Relaxed structures from a DFT study of these cases:
- an O vacancy with 2 N in place of 2 O beside it near the interface of amorphous HfO2 on amorphous In3GaZn2O8
- an O vacancy near the interface of amorphous HfO2 on amorphous In3GaZn2O8

They can include metastable forms and reference structures, such as a clean host or a free molecule. Learned potentials proposed many of the starting structures, and made any amorphous part.

A periodic cell (Ga10Hf40In30N2O157Zn20, charge +2), relaxed in r2SCAN:
259
Lattice="11 0 0 0 11 0 0 0 26.6804" pbc="T T T"
O 4.329 5.718 0.335
In 1.722 9.255 0.285
O 5.067 10.989 0.514
O 3.469 8.246 0.726
Ga 0.843 4.079 0.752
O 10.512 5.387 0.906
In 9.621 1.831 0.955
Zn 5.05 1.867 1.062
O 0.399 7.78 1.136
O 6.974 5.29 1.433
Zn 6.902 7.388 1.438
O 7.426 9.632 1.478
O 8.852 7.326 1.597
In 9.62 9.379 1.801
O 0.559 2.617 1.913
O 0.704 10.203 1.922
In 1.853 0.957 2.044
O 1.926 5.02 2.033
In 4.845 9.491 1.967
In 3.647 6.477 2.118
Zn 7.222 0.403 2.259
In 8.865 5.248 2.314
O 3.548 2.174 2.386
Ga 0.725 6.446 2.413
O 9.236 0.395 2.474
O 6.379 2.244 2.52
Zn 5.908 4.099 2.469
O 9.111 3.187 2.737
O 5.371 7.592 2.765
O 3.132 10.41 2.952
O 2.114 7.324 3.299
Zn 3.01 3.77 3.356
O 4.576 4.998 3.484
O 5.801 10.683 3.525
O 10.508 5.861 3.668
In 1.553 9.234 3.727
Zn 4.307 0.893 3.758
Zn 7.738 2.411 3.947
O 10.272 9.071 3.895
In 10.965 3.429 3.952
O 0.697 1.288 4.208
O 7.876 5.608 4.214
In 9.968 0.125 4.504
In 5.757 6.556 4.65
In 9.237 7.351 4.655
O 8.018 0.667 4.919
O 1.845 3.818 4.897
O 7.275 8.056 4.904
In 6.656 9.921 5.301
O 3.535 1.434 5.391
O 7.005 3.068 5.649
O 9.739 3.598 5.613
O 3.852 6.864 5.734
Ga 8.035 4.625 5.818
O 1.859 9.198 5.785
In 1.555 1.41 6.153
In 2.647 5.197 6.286
O 6.275 5.455 6.336
O 4.739 9.726 6.293
O 10.721 0.103 6.497
O 9.868 7.979 6.532
Ga 3.392 8.448 6.517
Ga 4.254 0.455 6.77
In 7.628 1.426 6.904
Zn 5.456 3.564 6.909
Zn 0.296 9.212 6.93
O 7.476 10.354 7.186
O 5.571 1.544 7.402
O 8.781 5.336 7.386
O 0.93 5.543 7.357
In 10.505 3.981 7.616
O 3.818 4.212 7.634
O 2.723 0.445 7.766
O 0.831 2.324 7.929
Ga 9.059 7.088 7.873
O 9.047 2.304 8.084
Zn 6.336 6.034 8.121
O 2.949 8.171 8.33
In 10.334 0.59 8.537
O 7.474 7.587 8.708
O 6.345 4.058 8.802
O 0.525 9.76 8.843
Zn 1.23 6.523 8.961
In 7.032 9.726 9.077
O 10.29 7.026 9.249
In 2.628 10.054 9.336
Zn 5.386 1.252 9.379
Zn 2.131 2.094 9.364
O 4.882 10.326 9.591
O 7.252 1.116 9.715
In 8.003 3.31 9.729
O 9.083 9.995 9.726
O 10.028 4.242 9.765
In 4.425 4.4 9.771
O 5.293 6.437 9.752
O 3.999 2.375 9.907
O 2.602 5.578 10.085
Ga 10.526 8.779 10.231
In 3.57 7.419 10.261
O 10.386 1.179 10.514
O 1.252 7.802 10.64
O 2.326 0.495 10.755
Ga 9.772 5.91 10.751
In 7 7.125 10.923
O 1.623 2.974 11.138
O 7.97 5.269 11.077
O 6.658 9.181 11.154
In 8.499 0.509 11.25
O 9.151 7.648 11.382
In 10.595 3.012 11.533
O 3.484 9.013 11.569
Ga 5.062 10.061 11.555
Zn 0.778 0.392 11.837
O 8.429 2.703 11.784
In 3.627 2.007 11.996
In 2.063 4.798 12.015
O 10.939 9.637 12.047
N 4.177 4.117 12.111
O 10.811 5.184 12.166
O 5.423 0.798 12.287
O 5.737 6.764 12.569
Zn 8.198 4.345 12.75
In 1.559 8.29 12.656
O 10.811 1.517 13.128
In 9.319 8.791 13.133
O 8.173 10.746 13.118
Ga 4.566 5.54 13.202
O 2.713 6.515 13.287
O 2.593 1.037 13.583
O 5.133 9.763 13.695
O 10.903 7.43 13.817
O 1.228 3.941 13.915
Zn 6.048 8.087 13.876
Hf 6.349 0.34 14.195
Zn 3.34 10.423 14.331
O 8.967 4.779 14.379
Hf 10.955 5.532 14.351
O 7.877 8.098 14.354
Zn 9.667 0.786 14.604
Hf 1.135 2.058 14.678
O 2.226 8.829 14.657
O 5.303 1.998 15.061
N 4.667 5.723 15.159
O 0.384 0.041 15.425
Hf 2.962 7.076 15.416
O 5.063 7.203 15.431
O 8.002 0.494 15.469
O 10.341 2.591 15.548
Zn 8.303 6.738 15.556
Hf 5.777 3.908 15.873
O 1.479 5.84 15.857
O 5.683 10.635 16.084
O 2.465 2.443 16.204
O 10.007 5.944 16.237
O 3.028 10.775 16.297
O 7.44 2.843 16.426
O 7.086 5.374 16.382
Hf 9.172 3.949 16.468
Hf 1.274 9.809 16.682
Hf 4.306 1.202 16.825
O 7.645 7.887 17.125
O 4.677 3.445 17.349
O 2.515 7.918 17.264
Hf 5.893 8.971 17.286
Hf 7.809 0.985 17.374
O 10.788 8.279 17.376
O 0.107 4.122 17.607
Hf 0.605 6.379 17.688
O 9.448 10.686 17.724
Hf 1.979 3.328 17.917
O 9.263 2.113 18.242
O 5.929 1.267 18.267
O 8.634 4.678 18.278
Hf 7.096 6.036 18.369
O 5.264 7.39 18.353
Hf 9.067 8.791 18.372
O 4.508 9.911 18.517
O 7.182 9.995 18.506
O 1.258 10.692 18.482
O 3.365 1.886 18.636
O 2.175 5.195 18.698
O 0.893 2.141 19.137
Hf 10.473 0.57 19.278
O 5.965 4.82 19.321
Hf 3.587 8.165 19.38
Hf 5.246 2.999 19.479
Hf 10.061 3.69 19.475
O 10.675 5.886 19.514
O 8.332 7.193 19.536
O 1.494 7.727 19.732
O 10.017 9.481 20.02
Hf 2.495 0.696 20.096
Hf 5.881 10.706 20.072
O 6.843 2.432 20.488
O 3.635 6.581 20.64
O 4.514 1.056 20.715
O 9.825 1.954 20.726
Hf 1.537 5.794 20.66
O 2.718 9.727 20.721
O 8.722 4.503 20.761
O 5.079 9.041 20.905
O 0.637 0.189 21.022
O 0.502 4.005 21.041
O 4.291 3.694 21.138
Hf 9.294 6.351 21.194
Hf 0.71 9.079 21.215
O 7.359 10.65 21.354
O 2.298 1.935 21.717
O 0.115 6.987 21.884
Hf 7.494 3.477 22.014
Hf 0.319 2.147 22.12
O 8.032 7.621 22.116
Hf 4.406 5.508 22.229
O 6.418 5.197 22.389
O 2.271 5.656 22.539
Hf 3.91 9.133 22.616
Hf 4.148 2.158 22.674
Hf 8.213 9.538 22.682
O 1.972 8.569 22.824
O 10.227 9.4 22.806
O 4.196 0.037 23.109
O 8.859 5.374 23.102
O 6.19 2.35 23.245
O 8.902 2.617 23.288
O 4.816 7.365 23.267
O 4.036 4.057 23.618
O 0.603 0.679 23.737
O 0.45 3.259 23.825
Hf 7.255 6.593 23.827
Hf 1.354 6.873 23.852
O 7.271 8.656 24.273
O 8.62 10.929 24.258
O 3.221 1.842 24.565
Hf 9.733 4.2 24.561
Hf 7.517 1.703 24.701
Hf 10.509 10.247 24.712
O 6.132 0.186 24.924
O 10.929 5.912 24.907
O 3.761 9.191 24.85
O 5.748 5.783 25.005
O 2.806 6.297 25.053
O 0.596 8.503 25.247
Hf 4.125 0.114 25.271
Hf 1.182 1.884 25.296
O 8.051 3.506 25.506
O 8.397 6.266 25.511
Hf 3.869 4.296 25.598
Hf 4.483 7.371 25.614
Hf 7.276 9.883 26.089
O 10.844 0.557 26.218
O 10.606 3.113 26.199
O 9.289 9.143 26.218
O 5.311 3.117 26.319
O 2.174 3.508 26.291
Zn 6.759 4.679 26.311
Hf 10.03 7.111 26.362
O 2.384 0.307 26.506
O 6.043 8.274 26.563
O 7.921 0.955 26.653

A periodic cell (Ga10Hf40In30N2O157Zn20, charge +2), relaxed in r2SCAN:
259
Lattice="11 0 0 0 11 0 0 0 26.6804" pbc="T T T"
O 4.322 5.726 0.334
In 1.715 9.258 0.287
O 5.055 0.003 0.529
O 3.464 8.254 0.738
Ga 0.833 4.081 0.761
O 10.511 5.397 0.912
In 9.622 1.83 0.965
Zn 5.047 1.881 1.072
O 0.392 7.79 1.141
O 6.98 5.301 1.439
Zn 6.903 7.4 1.438
O 7.425 9.636 1.48
O 8.852 7.336 1.594
In 9.626 9.386 1.813
O 0.564 2.616 1.923
O 0.717 10.206 1.945
In 1.866 0.959 2.035
O 1.928 5.027 2.035
In 4.848 9.502 1.976
In 3.655 6.487 2.123
Zn 7.223 0.414 2.238
In 8.873 5.262 2.324
O 3.552 2.183 2.405
Ga 0.733 6.458 2.415
O 9.24 0.4 2.49
O 6.392 2.261 2.517
Zn 5.914 4.112 2.478
O 9.128 3.202 2.761
O 5.38 7.604 2.776
O 3.142 10.422 2.976
O 2.122 7.328 3.31
Zn 3.015 3.787 3.359
O 4.587 5.013 3.496
O 5.815 10.704 3.533
O 10.521 5.882 3.676
Zn 4.309 0.902 3.779
In 1.576 9.238 3.758
Zn 7.748 2.403 3.942
O 10.291 9.089 3.915
In 10.98 3.439 3.969
O 7.905 5.632 4.224
O 0.709 1.319 4.252
In 9.993 0.138 4.53
In 5.783 6.577 4.656
In 9.262 7.371 4.676
O 8.049 0.69 4.942
O 1.856 3.866 4.904
O 7.301 8.08 4.921
In 6.681 9.95 5.305
O 3.557 1.454 5.417
O 7.06 3.083 5.648
O 9.798 3.654 5.658
Ga 8.092 4.643 5.822
O 3.881 6.883 5.758
O 1.903 9.187 5.821
In 1.581 1.421 6.197
In 2.652 5.24 6.28
O 6.317 5.464 6.327
O 4.776 9.74 6.32
O 10.758 0.115 6.538
O 9.949 7.973 6.546
Ga 3.438 8.457 6.577
Ga 4.282 0.468 6.794
Zn 5.499 3.578 6.834
In 7.664 1.457 6.938
Zn 0.35 9.231 6.97
O 7.516 10.383 7.183
O 5.595 1.571 7.417
O 8.809 5.369 7.414
O 1.039 5.507 7.534
O 3.852 4.201 7.568
In 10.53 3.999 7.684
O 2.751 0.437 7.784
Ga 9.153 7.11 7.91
O 0.873 2.346 7.983
O 9.087 2.33 8.117
Zn 6.501 6.05 8.1
O 3.036 8.153 8.404
In 10.377 0.609 8.581
O 7.562 7.634 8.721
O 6.432 4.05 8.754
O 0.583 9.749 8.893
Zn 1.329 6.495 9.12
In 7.081 9.785 9.073
O 10.349 7.015 9.303
Zn 5.402 1.305 9.402
Zn 2.131 2.144 9.447
In 2.683 10.062 9.377
In 4.504 4.43 9.598
O 4.908 10.379 9.601
O 7.276 1.129 9.714
O 5.395 6.422 9.692
O 9.137 10.046 9.729
In 8.036 3.325 9.793
O 10.032 4.262 9.84
O 4.023 2.465 9.962
Ga 10.542 8.781 10.243
O 2.83 5.549 10.363
In 3.744 7.445 10.35
O 10.42 1.263 10.54
O 2.341 0.56 10.744
O 1.32 7.719 10.696
Ga 9.769 5.908 10.842
In 7.075 7.18 10.925
O 6.714 9.237 11.115
O 7.962 5.308 11.204
In 8.528 0.554 11.273
O 1.68 3.008 11.283
O 9.2 7.687 11.378
O 3.449 9.116 11.529
Ga 5.111 10.079 11.561
In 10.573 3.075 11.659
Zn 0.789 0.424 11.835
O 8.419 2.72 11.832
In 3.678 1.939 12.03
O 10.968 9.649 12.024
In 2.133 4.763 12.219
O 10.916 5.233 12.197
O 5.502 0.807 12.265
O 5.454 7.148 12.335
N 4.603 3.916 12.385
In 1.551 8.33 12.643
Zn 7.636 4.22 12.898
Ga 4.705 5.693 13.027
O 10.787 1.507 13.141
O 8.229 10.701 13.114
In 9.312 8.787 13.151
O 2.989 6.361 13.508
O 2.562 0.993 13.568
N 5.689 4.187 13.589
O 5.115 9.8 13.664
O 10.925 7.452 13.806
O 1.188 3.927 14.011
Zn 5.948 8.095 13.987
O 7.808 7.826 14.136
Hf 6.346 0.304 14.226
O 9.001 4.652 14.352
Hf 10.91 5.542 14.36
Zn 3.351 10.44 14.379
Zn 9.649 0.709 14.593
O 2.198 8.841 14.59
Hf 1.115 1.978 14.704
O 5.178 1.792 15.056
O 0.37 10.978 15.386
O 8.015 0.313 15.476
Zn 8.192 6.637 15.533
Hf 2.96 7.274 15.491
O 10.333 2.44 15.604
O 4.904 7.735 15.64
Hf 5.852 3.7 15.682
O 1.483 5.925 15.846
O 5.7 10.632 16.132
O 2.387 2.356 16.242
O 9.952 5.932 16.215
O 7.48 2.723 16.256
O 6.793 5.395 16.281
O 2.972 10.71 16.318
Hf 9.198 3.865 16.384
Hf 1.171 9.826 16.774
Hf 4.27 1.141 16.862
O 7.579 7.863 17.065
O 4.641 3.376 17.191
Hf 5.773 8.876 17.204
O 2.388 7.996 17.303
Hf 7.78 0.867 17.361
O 10.71 8.265 17.385
O 0.053 4.105 17.569
Hf 0.541 6.375 17.655
O 9.471 10.655 17.716
Hf 1.93 3.31 17.918
O 8.531 4.632 18.153
O 5.91 1.263 18.28
O 9.17 2.069 18.261
Hf 7.001 5.991 18.299
O 5.202 7.374 18.417
Hf 8.97 8.77 18.381
O 4.462 9.914 18.506
O 7.171 9.993 18.486
O 1.205 10.719 18.534
O 3.324 1.913 18.674
O 2.106 5.193 18.684
O 0.82 2.154 19.145
Hf 10.401 0.57 19.314
O 5.866 4.808 19.272
Hf 5.199 2.987 19.447
Hf 9.974 3.686 19.437
Hf 3.561 8.188 19.436
O 10.606 5.883 19.48
O 8.246 7.152 19.493
O 1.456 7.741 19.769
O 9.949 9.46 20.035
Hf 5.842 10.693 20.037
Hf 2.443 0.717 20.133
O 6.778 2.445 20.5
Hf 1.478 5.798 20.649
O 3.578 6.563 20.643
O 4.471 1.034 20.723
O 9.749 1.977 20.734
O 8.622 4.518 20.687
O 2.663 9.753 20.757
O 5.014 9.033 20.902
O 0.567 0.205 21.047
O 0.407 4.02 21.033
O 4.258 3.683 21.135
Hf 9.239 6.345 21.154
Hf 0.656 9.079 21.229
O 7.301 10.627 21.352
O 2.247 1.955 21.74
O 0.06 6.982 21.872
Hf 7.469 3.476 22.01
Hf 0.253 2.173 22.125
O 8.002 7.62 22.103
Hf 4.366 5.497 22.215
O 6.381 5.196 22.382
O 2.221 5.635 22.531
Hf 3.866 9.142 22.633
Hf 4.124 2.159 22.67
Hf 8.179 9.534 22.68
O 1.933 8.562 22.835
O 10.193 9.395 22.821
O 4.167 0.044 23.126
O 8.826 5.345 23.065
O 6.169 2.355 23.254
O 8.889 2.611 23.29
O 4.768 7.366 23.267
O 4.009 4.059 23.62
O 0.565 0.69 23.744
O 0.422 3.273 23.833
Hf 7.236 6.582 23.813
Hf 1.334 6.859 23.846
O 7.244 8.646 24.271
O 8.592 10.924 24.266
O 3.198 1.849 24.573
Hf 9.701 4.215 24.566
Hf 7.499 1.706 24.704
Hf 10.486 10.248 24.717
O 6.114 0.189 24.935
O 10.911 5.911 24.909
O 3.733 9.201 24.866
O 5.737 5.793 25.005
O 2.788 6.298 25.055
Hf 4.109 0.127 25.281
Hf 1.157 1.893 25.293
O 0.574 8.502 25.257
O 8.023 3.513 25.504
O 8.4 6.255 25.487
Hf 3.847 4.301 25.597
Hf 4.468 7.377 25.612
Hf 7.265 9.883 26.089
O 10.833 0.556 26.228
O 10.582 3.12 26.208
O 9.273 9.144 26.221
O 5.291 3.127 26.325
O 2.155 3.514 26.293
Zn 6.736 4.686 26.319
Hf 10.022 7.119 26.362
O 2.373 0.316 26.523
O 6.028 8.282 26.57
O 7.91 0.961 26.665

A periodic cell (Ga10Hf40In30N2O157Zn20, charge +3, net moment 1 μB), relaxed in r2SCAN:
259
Lattice="11 0 0 0 11 0 0 0 26.6804" pbc="T T T"
O 7.875 0.906 0.054
O 4.347 5.711 0.33
In 1.712 9.246 0.264
O 5.062 0.001 0.534
Ga 0.841 4.078 0.74
O 3.451 8.235 0.726
In 9.633 1.821 0.95
O 10.503 5.393 0.901
Zn 5.007 1.89 1.042
O 0.368 7.792 1.144
O 6.984 5.321 1.431
Zn 6.911 7.398 1.456
O 7.433 9.585 1.493
O 8.841 7.339 1.624
In 9.676 9.368 1.792
O 0.569 2.614 1.916
O 0.73 10.197 1.936
In 1.862 0.949 2.031
O 1.927 5.036 1.999
In 4.804 9.485 1.952
Zn 7.184 0.429 2.086
In 3.65 6.477 2.102
In 8.877 5.239 2.317
O 3.551 2.165 2.388
Zn 5.915 4.112 2.446
Ga 0.727 6.452 2.409
O 9.198 0.365 2.458
O 6.382 2.253 2.49
O 9.112 3.173 2.734
O 5.372 7.602 2.76
O 3.142 10.411 2.983
Zn 3.007 3.78 3.303
O 2.119 7.313 3.307
O 4.584 4.999 3.474
O 5.835 10.709 3.455
O 10.508 5.876 3.661
Zn 4.315 0.889 3.765
In 1.575 9.225 3.762
Zn 7.734 2.359 3.915
In 10.966 3.397 3.944
O 10.296 9.073 3.897
O 0.692 1.277 4.223
O 7.888 5.618 4.204
In 9.968 0.108 4.514
In 5.769 6.568 4.639
In 9.245 7.364 4.651
O 1.836 3.855 4.825
O 8.03 0.67 4.933
O 7.282 8.069 4.893
In 6.662 9.941 5.267
O 3.544 1.408 5.403
O 7.061 3.063 5.618
O 9.788 3.642 5.627
O 3.874 6.891 5.729
Ga 8.095 4.624 5.793
O 1.894 9.181 5.823
In 1.568 1.37 6.174
In 2.595 5.268 6.156
O 6.293 5.437 6.304
O 4.759 9.733 6.293
O 10.738 0.088 6.511
O 9.913 7.985 6.517
Ga 3.428 8.448 6.582
Zn 5.49 3.555 6.726
Ga 4.27 0.452 6.806
In 7.643 1.426 6.935
Zn 0.332 9.21 6.962
O 7.464 10.359 7.165
O 5.573 1.588 7.393
O 3.801 4.134 7.373
O 8.793 5.368 7.376
O 1.019 5.54 7.441
In 10.537 4.004 7.647
O 2.742 0.43 7.806
O 0.856 2.333 7.925
Ga 9.129 7.114 7.881
O 9.081 2.318 8.075
Zn 6.51 6.022 8.091
O 3.008 8.114 8.403
In 10.353 0.585 8.547
O 6.38 4.043 8.694
O 7.534 7.595 8.709
O 0.569 9.745 8.874
Zn 1.368 6.633 8.981
In 7.036 9.729 9.054
O 10.361 7.022 9.244
Zn 5.392 1.337 9.402
Zn 2.132 2.094 9.374
In 4.376 4.467 9.359
In 2.676 10.015 9.397
O 4.912 10.415 9.569
O 7.27 1.145 9.681
In 7.997 3.309 9.726
O 5.349 6.393 9.687
O 9.096 10.007 9.69
O 10.002 4.251 9.773
O 4.026 2.528 9.949
O 2.743 5.564 10.173
Ga 10.54 8.775 10.24
O 10.401 1.179 10.516
In 3.719 7.396 10.459
O 2.322 0.551 10.726
Ga 9.783 5.918 10.748
O 1.29 7.758 10.694
In 7.007 7.122 10.956
O 1.613 3.003 11.129
O 7.952 5.273 11.128
O 6.635 9.164 11.095
In 8.507 0.508 11.234
O 9.158 7.659 11.329
O 3.465 9.138 11.507
In 10.586 3.003 11.551
Ga 5.101 10.121 11.552
O 8.422 2.694 11.774
Zn 0.782 0.378 11.854
In 3.58 1.921 11.982
In 2.001 4.801 12.049
O 10.921 9.632 12.033
O 5.457 0.876 12.216
O 10.791 5.188 12.178
O 5.419 6.946 12.42
N 4.072 3.982 12.473
In 1.502 8.287 12.707
Zn 8.248 4.321 12.777
O 10.801 1.512 13.13
In 9.247 8.771 13.115
O 8.132 10.679 13.062
Ga 4.488 5.626 13.222
O 2.682 6.517 13.272
O 2.554 0.973 13.564
O 5.149 9.863 13.633
O 10.827 7.453 13.821
O 1.192 3.939 13.944
Zn 5.919 8.11 13.948
O 7.769 7.761 14.081
Hf 6.353 0.399 14.198
O 8.999 4.701 14.414
Hf 10.959 5.568 14.4
Zn 3.347 10.381 14.359
Zn 9.713 0.749 14.628
Hf 1.146 2.042 14.692
O 2.208 8.79 14.671
O 5.234 1.99 15.035
N 4.465 5.403 15.088
O 0.418 0.006 15.402
O 8.041 0.426 15.413
Hf 3.078 7.123 15.492
O 10.369 2.506 15.596
Zn 8.243 6.701 15.557
O 4.919 7.986 15.64
Hf 5.726 3.841 15.887
O 1.474 5.913 15.856
O 5.77 10.762 16.132
O 2.454 2.413 16.218
O 9.976 5.935 16.242
O 3.04 10.731 16.303
O 7.453 2.792 16.358
O 6.914 5.411 16.357
Hf 9.186 3.882 16.452
Hf 1.257 9.786 16.698
Hf 4.295 1.167 16.859
O 7.617 7.915 17.059
Hf 5.803 8.942 17.207
Hf 7.78 0.917 17.335
O 2.481 7.89 17.329
O 4.652 3.402 17.388
O 10.767 8.278 17.37
O 0.09 4.107 17.601
Hf 0.595 6.395 17.677
O 9.473 10.681 17.678
Hf 1.961 3.31 17.926
O 9.212 2.089 18.247
O 8.584 4.662 18.227
O 5.924 1.273 18.307
Hf 9.015 8.802 18.349
Hf 7.036 6.033 18.354
O 5.269 7.395 18.408
O 4.476 9.924 18.51
O 7.204 10.03 18.498
O 1.246 10.684 18.491
O 3.334 1.863 18.656
O 2.15 5.177 18.711
O 0.858 2.135 19.144
Hf 10.444 0.562 19.269
O 5.948 4.806 19.34
Hf 3.574 8.166 19.384
Hf 5.229 2.98 19.489
Hf 10.017 3.679 19.455
O 10.645 5.874 19.51
O 8.303 7.188 19.505
O 1.462 7.72 19.753
O 9.986 9.477 20.01
Hf 5.883 10.702 20.04
Hf 2.477 0.673 20.1
O 6.815 2.423 20.529
O 3.604 6.577 20.646
O 4.5 1.04 20.727
O 9.791 1.951 20.731
O 8.684 4.505 20.741
Hf 1.507 5.782 20.65
O 2.695 9.711 20.737
O 5.06 9.041 20.904
O 0.611 0.183 21.022
O 0.463 3.995 21.042
O 4.258 3.682 21.145
Hf 9.271 6.348 21.153
Hf 0.68 9.07 21.207
O 7.331 10.649 21.371
O 2.282 1.922 21.724
O 0.082 6.978 21.893
Hf 7.487 3.474 22.018
Hf 0.304 2.144 22.095
O 8.018 7.615 22.111
Hf 4.382 5.493 22.207
O 6.395 5.19 22.387
O 2.249 5.633 22.538
Hf 3.892 9.128 22.599
Hf 4.13 2.145 22.662
Hf 8.186 9.532 22.676
O 1.948 8.561 22.83
O 10.196 9.406 22.811
O 4.18 0.026 23.122
O 8.835 5.344 23.1
O 6.175 2.356 23.281
O 8.864 2.599 23.324
O 4.787 7.357 23.274
O 4.02 4.051 23.618
O 0.59 0.665 23.742
O 0.424 3.241 23.824
Hf 7.245 6.57 23.799
Hf 1.344 6.859 23.828
O 7.237 8.637 24.273
O 8.582 10.912 24.3
O 3.206 1.833 24.568
Hf 9.719 4.182 24.56
Hf 7.478 1.714 24.717
Hf 10.494 10.241 24.701
O 6.117 0.171 24.936
O 10.919 5.897 24.899
O 3.742 9.184 24.866
O 5.749 5.781 25
O 2.799 6.293 25.061
O 0.571 8.489 25.25
Hf 4.111 0.107 25.266
Hf 1.173 1.88 25.284
O 8.386 6.261 25.509
O 8.069 3.473 25.577
Hf 3.865 4.29 25.587
Hf 4.474 7.361 25.589
Hf 7.274 9.851 26.037
O 10.828 0.552 26.225
O 10.612 3.111 26.207
O 9.278 9.129 26.227
O 5.326 3.114 26.299
O 2.177 3.497 26.292
Zn 6.769 4.698 26.303
Hf 10.029 7.096 26.336
O 2.377 0.298 26.519
O 6.035 8.283 26.594
